Relaxed point defects in Sr16AsS22K3Sm5Sb (Cm)

Each is one defect in a periodic cell, named by the atoms that it adds and removes. Nearby atoms may have rearranged, and its site needn't be the most stable one. Unless it was free, the lattice is the bulk crystal's, which may come from another functional.

One S vacancy (As2K6S43Sb2Sm10Sr32, net moment 1 μB), relaxed in r2SCAN+rVV10:
95
Lattice="-5.0682 8.4975 10.9014 -10.1365 0 21.8028 9.0321 12.7462 10.906" pbc="T T T"
Sr 0.659 2.135 3.62
Sr 1.317 4.251 7.256
S 3.156 6.473 8.094
S -3.775 4.253 8.317
Sm -1.936 2.133 9.028
Sm -1.932 6.372 9.035
Sr 5.181 8.49 9.055
S -0.07 4.251 9.898
Sb -0.001 8.52 9.997
S -3.219 2.273 11.666
S -3.22 6.222 11.669
K -1.341 8.44 12.861
S -6.233 4.247 13.448
S -6.3 8.497 13.61
Sr -4.403 2.133 14.519
Sr -4.405 6.357 14.519
Sm 2.765 12.854 14.581
S 4.427 10.727 15.331
S -2.485 4.248 15.405
S -2.461 12.728 15.391
S 4.486 14.785 15.36
S -2.568 8.508 15.597
Sr -7.57 8.49 16.312
Sr -0.545 14.86 16.34
Sr -0.589 10.624 16.425
S 1.443 12.723 17.045
S 1.371 8.51 17.202
S -5.607 6.452 17.34
S -5.605 10.54 17.343
Sr -3.746 4.251 18.139
Sr 3.306 10.62 18.138
Sm -3.746 8.49 18.152
Sr 3.306 14.876 18.161
S -1.913 6.474 18.997
S -1.917 10.518 19.008
As -8.776 8.497 19.08
S -8.846 4.249 19.214
Sm -7.002 2.132 19.921
Sm -7.006 6.374 19.914
Sr 0.104 8.491 19.969
K 0.147 12.747 19.964
S -5.126 4.243 20.809
Sb -5.086 8.495 20.869
S 2.146 15.007 20.926
S 2.146 18.98 20.927
Sr -3.024 10.685 21.817
Sr 3.968 12.75 21.795
Sr -3.02 14.804 21.81
Sm 3.96 16.994 21.777
S -8.278 2.279 22.578
S -8.292 6.233 22.566
S -1.135 17.01 22.703
S -1.171 12.747 22.867
Sr -6.323 4.308 23.534
Sr -6.263 12.742 23.577
Sr 0.799 14.875 23.598
Sr 0.8 19.105 23.599
K -6.353 8.503 23.774
S -11.296 4.25 24.348
S -11.363 8.495 24.511
S -4.233 10.77 24.577
S -4.229 14.735 24.583
Sr -9.477 6.364 25.426
Sr -2.441 8.517 25.385
Sm -2.41 12.736 25.436
Sr -2.378 16.921 25.409
S -0.602 10.724 26.253
S -0.594 14.762 26.255
S -7.645 8.492 26.498
Sr -5.606 10.632 27.233
Sr 1.444 12.742 27.211
Sr -5.612 14.851 27.243
K 1.424 16.993 27.209
S -3.618 12.746 27.987
S -3.688 8.489 28.124
S -10.673 10.538 28.249
S -10.669 6.458 28.257
Sm -8.808 8.492 29.046
Sr -1.759 10.625 29.039
Sr -1.759 14.861 29.041
S -6.969 10.52 29.882
As -13.833 8.499 29.992
K -4.913 12.75 30.856
S -2.917 15.008 31.824
S -2.921 18.979 31.823
Sr -8.03 10.697 32.603
Sr -15.198 8.495 32.69
Sr -8.089 14.809 32.706
Sm -1.114 16.996 32.672
S -6.19 16.988 33.601
S -6.26 12.735 33.79
Sr -4.258 14.889 34.487
Sr -4.276 19.11 34.503
S -9.295 14.666 35.479
K -3.636 17.01 38.117
